Relaxed structures from a DFT study of these cases:
- Pt vacancy in PtAl (P213)
- Al vacancy in PtAl (P213)
- interstitial Pt in PtAl (P213)
- interstitial Al in PtAl (P213)
- Al on Pt's site in PtAl (P213)
- Pt on Al's site in PtAl (P213)

They can include metastable forms and reference structures, such as a clean host or a free molecule. Learned potentials proposed many of the starting structures, and made any amorphous part.

A periodic cell (Al109Pt107), relaxed in r2SCAN:
216
Lattice="14.6395 0 0 0 14.6395 0 0 0 14.6395" pbc="T T T"
Al 0.716 0.716 0.716
Pt 5.662 0.761 0.741
Pt 10.494 0.765 0.737
Al 11.459 3.189 0.749
Al 6.576 3.213 0.759
Al 1.741 3.348 0.768
Pt 5.641 5.64 0.755
Pt 10.527 5.624 0.753
Pt 0.741 5.662 0.761
Al 1.685 8.083 0.763
Al 6.569 8.079 0.761
Al 11.442 8.075 0.76
Pt 0.737 10.494 0.765
Pt 5.643 10.509 0.754
Pt 10.52 10.514 0.758
Al 1.72 12.818 0.756
Al 6.568 12.952 0.758
Al 11.432 12.962 0.758
Pt 13.927 13.074 1.645
Al 3.348 0.768 1.741
Al 8.083 0.763 1.685
Al 12.818 0.756 1.72
Pt 14.001 3.045 1.669
Pt 4.145 3.22 1.684
Pt 9.01 3.2 1.681
Al 8.088 5.642 1.679
Al 12.97 5.622 1.677
Al 3.212 5.667 1.692
Pt 4.131 8.078 1.682
Pt 9.012 8.075 1.683
Pt 13.877 8.075 1.688
Al 3.211 10.499 1.681
Al 8.084 10.516 1.679
Al 12.962 10.53 1.687
Pt 4.142 12.934 1.687
Pt 9 12.956 1.684
Pt 1.669 14.001 3.045
Al 5.667 1.692 3.212
Al 10.499 1.681 3.211
Pt 1.684 4.145 3.22
Pt 6.569 4.129 3.2
Pt 11.464 4.112 3.171
Al 0.759 6.576 3.213
Al 5.648 6.565 3.205
Al 10.525 6.553 3.197
Pt 1.681 9.01 3.2
Pt 6.564 9.003 3.198
Pt 11.447 9.001 3.196
Al 5.644 11.433 3.206
Al 10.513 11.427 3.199
Al 0.749 11.459 3.189
Pt 6.561 13.884 3.195
Pt 11.414 13.864 3.216
Al 0.768 1.741 3.348
Pt 3.22 1.684 4.145
Pt 8.078 1.682 4.131
Pt 12.934 1.687 4.142
Al 4.128 4.128 4.128
Al 9.003 4.121 4.118
Al 13.871 4.123 4.118
Pt 3.2 6.569 4.129
Pt 8.083 6.563 4.123
Pt 12.957 6.558 4.117
Al 4.118 9.003 4.121
Al 9.001 8.996 4.119
Al 13.875 9.005 4.117
Pt 8.074 11.438 4.125
Pt 3.171 11.464 4.112
Pt 12.962 11.465 4.101
Al 4.118 13.871 4.123
Al 8.984 13.873 4.13
Al 13.873 13.899 4.117
Pt 5.64 0.755 5.641
Pt 10.509 0.754 5.643
Al 6.565 3.205 5.648
Al 11.433 3.206 5.644
Pt 0.755 5.641 5.64
Pt 5.639 5.639 5.639
Pt 10.518 5.636 5.632
Al 1.679 8.088 5.642
Al 6.561 8.082 5.642
Al 11.44 8.078 5.639
Pt 0.753 10.527 5.624
Pt 5.632 10.518 5.636
Pt 10.52 10.513 5.633
Al 1.677 12.97 5.622
Al 6.558 12.958 5.645
Pt 0.761 0.741 5.662
Al 1.692 3.212 5.667
Al 11.434 12.952 5.651
Al 3.213 0.759 6.576
Al 8.079 0.761 6.569
Al 12.952 0.758 6.568
Pt 4.129 3.2 6.569
Pt 9.003 3.198 6.564
Pt 13.884 3.195 6.561
Al 3.205 5.648 6.565
Al 8.082 5.642 6.561
Al 12.958 5.645 6.558
Pt 4.123 8.083 6.563
Pt 9.005 8.077 6.563
Pt 13.883 8.082 6.558
Al 3.197 10.525 6.553
Al 8.081 10.518 6.559
Al 12.959 10.522 6.551
Pt 4.117 12.957 6.558
Pt 8.998 12.954 6.568
Pt 13.884 12.956 6.552
Al 0.763 1.685 8.083
Al 5.642 1.679 8.088
Al 10.516 1.679 8.084
Pt 1.682 4.131 8.078
Pt 6.563 4.123 8.083
Pt 11.438 4.125 8.074
Al 0.761 6.569 8.079
Al 5.642 6.561 8.082
Al 10.518 6.559 8.081
Pt 1.683 9.012 8.075
Pt 6.563 9.005 8.077
Pt 11.441 9.003 8.072
Al 0.76 11.442 8.075
Al 5.639 11.44 8.078
Al 10.515 11.434 8.08
Pt 1.688 13.877 8.075
Pt 6.558 13.883 8.082
Pt 11.437 13.881 8.077
Pt 3.2 1.681 9.01
Pt 8.075 1.683 9.012
Pt 12.956 1.684 9
Al 4.121 4.118 9.003
Al 8.996 4.119 9.001
Al 13.873 4.13 8.984
Pt 3.198 6.564 9.003
Pt 8.077 6.563 9.005
Pt 12.954 6.568 8.998
Al 4.119 9.001 8.996
Al 8.999 8.999 8.999
Al 13.877 9.004 8.995
Pt 3.196 11.447 9.001
Pt 8.072 11.441 9.003
Pt 12.954 11.443 8.994
Al 4.117 13.875 9.005
Al 8.995 13.877 9.004
Al 13.874 13.874 8.985
Pt 0.765 0.737 10.494
Pt 5.624 0.753 10.527
Pt 10.514 0.758 10.52
Al 1.681 3.211 10.499
Al 6.553 3.197 10.525
Al 11.427 3.199 10.513
Pt 0.754 5.643 10.509
Pt 5.636 5.632 10.518
Pt 10.513 5.633 10.52
Al 1.679 8.084 10.516
Al 6.559 8.081 10.518
Al 11.434 8.08 10.515
Pt 0.758 10.52 10.514
Pt 5.633 10.52 10.513
Pt 10.518 10.518 10.518
Al 1.687 12.962 10.53
Al 6.551 12.959 10.522
Al 11.432 12.958 10.515
Al 8.075 0.76 11.442
Al 12.962 0.758 11.432
Pt 9.001 3.196 11.447
Pt 13.864 3.216 11.414
Al 3.206 5.644 11.433
Al 8.078 5.639 11.44
Al 12.952 5.651 11.434
Pt 4.125 8.074 11.438
Pt 9.003 8.072 11.441
Pt 13.881 8.077 11.437
Al 3.199 10.513 11.427
Al 8.08 10.515 11.434
Al 12.958 10.515 11.432
Pt 13.892 12.946 11.429
Pt 8.994 12.954 11.443
Al 3.189 0.749 11.459
Pt 4.112 3.171 11.464
Pt 4.101 12.962 11.465
Al 0.756 1.72 12.818
Pt 1.687 4.142 12.934
Pt 11.429 13.892 12.946
Al 5.622 1.677 12.97
Al 10.53 1.687 12.962
Pt 6.558 4.117 12.957
Pt 11.465 4.101 12.962
Al 0.758 6.568 12.952
Al 5.645 6.558 12.958
Al 10.522 6.551 12.959
Pt 1.684 9 12.956
Pt 6.568 8.998 12.954
Pt 11.443 8.994 12.954
Al 0.758 11.432 12.962
Al 5.651 11.434 12.952
Al 10.515 11.432 12.958
Pt 6.552 13.884 12.956
Pt 1.645 13.927 13.074
Al 13.822 13.822 13.822
Pt 13.074 1.645 13.927
Pt 8.075 1.688 13.877
Al 4.123 4.118 13.871
Al 9.005 4.117 13.875
Al 13.899 4.117 13.873
Pt 3.195 6.561 13.884
Pt 8.082 6.558 13.883
Pt 12.956 6.552 13.884
Al 4.13 8.984 13.873
Al 9.004 8.995 13.877
Al 13.874 8.985 13.874
Pt 3.216 11.414 13.864
Pt 8.077 11.437 13.881
Pt 12.946 11.429 13.892
Al 4.117 13.873 13.899
Al 8.985 13.874 13.874
Pt 3.045 1.669 14.001

A periodic cell (Al107Pt109), relaxed in r2SCAN:
216
Lattice="14.6395 0 0 0 14.6395 0 0 0 14.6395" pbc="T T T"
Pt 0.739 0.739 0.739
Al 1.65 3.188 0.733
Al 6.559 3.189 0.749
Al 11.43 3.201 0.749
Pt 5.635 0.755 0.752
Pt 10.504 0.752 0.755
Pt 0.752 5.635 0.755
Pt 5.638 5.622 0.761
Pt 10.517 5.641 0.752
Al 1.688 8.064 0.768
Al 6.561 8.071 0.773
Al 11.441 8.084 0.758
Pt 0.755 10.504 0.752
Pt 5.64 10.509 0.759
Pt 10.512 10.517 0.758
Al 1.673 12.943 0.752
Al 6.558 12.963 0.769
Al 11.434 12.96 0.761
Pt 4.088 3.146 1.539
Al 3.188 0.733 1.65
Al 8.064 0.768 1.688
Al 12.943 0.752 1.673
Pt 9.015 3.184 1.676
Pt 13.859 3.182 1.663
Al 12.955 5.638 1.673
Al 8.095 5.666 1.674
Pt 4.138 8.056 1.69
Pt 9.009 8.087 1.688
Pt 13.878 8.076 1.684
Al 3.207 10.506 1.679
Al 8.075 10.52 1.687
Al 12.957 10.52 1.678
Pt 4.121 12.941 1.677
Pt 8.996 12.96 1.689
Pt 13.879 12.95 1.681
Al 3.221 5.575 1.767
Pt 1.539 4.088 3.146
Pt 6.686 4.138 3.135
Al 0.733 1.65 3.188
Al 10.506 1.679 3.207
Al 5.575 1.767 3.221
Pt 11.433 4.124 3.192
Al 5.6 6.479 3.246
Al 0.749 6.559 3.189
Al 10.524 6.565 3.201
Pt 1.676 9.015 3.184
Pt 6.556 8.986 3.199
Pt 11.442 9.012 3.195
Al 0.749 11.43 3.201
Al 5.644 11.437 3.201
Al 10.513 11.444 3.202
Pt 1.663 13.859 3.182
Pt 6.543 13.91 3.201
Pt 11.431 13.885 3.197
Pt 3.146 1.539 4.088
Pt 8.056 1.69 4.138
Pt 12.941 1.677 4.121
Pt 4.096 4.096 4.096
Al 9.013 4.123 4.133
Al 13.843 4.118 4.124
Pt 8.087 6.585 4.127
Pt 12.952 6.569 4.122
Pt 3.135 6.686 4.138
Al 4.133 9.013 4.123
Al 8.998 9.007 4.123
Al 13.876 9.004 4.119
Pt 3.192 11.433 4.124
Pt 8.07 11.448 4.124
Pt 12.946 11.444 4.125
Al 4.124 13.843 4.118
Al 8.984 13.889 4.121
Al 13.87 13.875 4.12
Pt 0.755 0.752 5.635
Pt 5.622 0.761 5.638
Pt 10.509 0.759 5.64
Al 1.767 3.221 5.575
Al 6.479 3.246 5.6
Al 11.437 3.201 5.644
Pt 0.761 5.638 5.622
Pt 10.523 5.643 5.641
Al 11.442 8.089 5.641
Pt 0.752 10.517 5.641
Pt 5.641 10.523 5.643
Pt 10.514 10.523 5.639
Al 1.673 12.955 5.638
Al 6.556 12.967 5.641
Al 11.433 12.965 5.641
Pt 5.703 5.703 5.703
Al 1.674 8.095 5.666
Al 6.573 8.096 5.661
Pt 13.91 3.201 6.543
Al 3.246 5.6 6.479
Al 3.189 0.749 6.559
Al 8.071 0.773 6.561
Al 12.963 0.769 6.558
Pt 8.986 3.199 6.556
Al 12.967 5.641 6.556
Al 8.096 5.661 6.573
Pt 4.127 8.087 6.585
Pt 9.02 8.096 6.574
Pt 13.881 8.079 6.567
Al 3.201 10.524 6.565
Al 8.081 10.531 6.567
Al 12.958 10.527 6.56
Pt 4.122 12.952 6.569
Pt 8.998 12.965 6.565
Pt 13.88 12.959 6.564
Pt 4.138 3.135 6.686
Al 0.768 1.688 8.064
Al 5.666 1.674 8.095
Al 10.52 1.687 8.075
Pt 1.69 4.138 8.056
Pt 6.585 4.127 8.087
Pt 11.448 4.124 8.07
Al 0.773 6.561 8.071
Al 5.661 6.573 8.096
Al 10.531 6.567 8.081
Pt 1.688 9.009 8.087
Pt 6.574 9.02 8.096
Pt 11.451 9.013 8.081
Al 0.758 11.441 8.084
Al 5.641 11.442 8.089
Al 10.521 11.447 8.082
Pt 1.684 13.878 8.076
Pt 6.567 13.881 8.079
Pt 11.445 13.889 8.074
Pt 3.184 1.676 9.015
Pt 8.087 1.688 9.009
Pt 12.96 1.689 8.996
Al 4.123 4.133 9.013
Al 9.007 4.123 8.998
Al 13.889 4.121 8.984
Pt 3.199 6.556 8.986
Pt 8.096 6.574 9.02
Pt 12.965 6.565 8.998
Al 4.123 8.998 9.007
Al 9.007 9.007 9.007
Al 13.882 9 9.003
Pt 3.195 11.442 9.012
Pt 12.955 11.446 9.006
Pt 8.081 11.451 9.013
Al 4.119 13.876 9.004
Al 9.003 13.882 9
Al 13.878 13.881 8.995
Pt 0.752 0.755 10.504
Pt 5.641 0.752 10.517
Pt 10.517 0.758 10.512
Al 1.679 3.207 10.506
Al 6.565 3.201 10.524
Al 11.444 3.202 10.513
Pt 0.759 5.64 10.509
Pt 5.643 5.641 10.523
Pt 10.523 5.639 10.514
Al 1.687 8.075 10.52
Al 6.567 8.081 10.531
Al 11.447 8.082 10.521
Pt 0.758 10.512 10.517
Pt 5.639 10.514 10.523
Pt 10.52 10.52 10.52
Al 1.678 12.957 10.52
Al 6.56 12.958 10.527
Al 11.44 12.964 10.519
Al 3.201 0.749 11.43
Al 8.084 0.758 11.441
Al 12.96 0.761 11.434
Pt 4.124 3.192 11.433
Pt 9.012 3.195 11.442
Pt 13.885 3.197 11.431
Al 3.201 5.644 11.437
Al 8.089 5.641 11.442
Al 12.965 5.641 11.433
Pt 4.124 8.07 11.448
Pt 13.889 8.074 11.445
Al 3.202 10.513 11.444
Al 8.082 10.521 11.447
Al 12.964 10.519 11.44
Pt 4.125 12.946 11.444
Pt 9.006 12.955 11.446
Pt 13.884 12.954 11.44
Pt 9.013 8.081 11.451
Al 0.752 1.673 12.943
Pt 1.677 4.121 12.941
Pt 11.444 4.125 12.946
Al 5.638 1.673 12.955
Al 10.52 1.678 12.957
Pt 6.569 4.122 12.952
Al 0.769 6.558 12.963
Al 5.641 6.556 12.967
Al 10.527 6.56 12.958
Pt 1.689 8.996 12.96
Pt 6.565 8.998 12.965
Pt 11.446 9.006 12.955
Al 0.761 11.434 12.96
Al 5.641 11.433 12.965
Al 10.519 11.44 12.964
Pt 1.681 13.879 12.95
Pt 6.564 13.88 12.959
Pt 11.44 13.884 12.954
Al 4.118 4.124 13.843
Pt 3.182 1.663 13.859
Pt 8.076 1.684 13.878
Pt 12.95 1.681 13.879
Al 9.004 4.119 13.876
Al 13.875 4.12 13.87
Pt 3.201 6.543 13.91
Pt 8.079 6.567 13.881
Pt 12.959 6.564 13.88
Al 4.121 8.984 13.889
Al 9 9.003 13.882
Al 13.881 8.995 13.878
Pt 3.197 11.431 13.885
Pt 8.074 11.445 13.889
Pt 12.954 11.44 13.884
Al 4.12 13.87 13.875
Al 8.995 13.878 13.881
Al 13.872 13.872 13.872
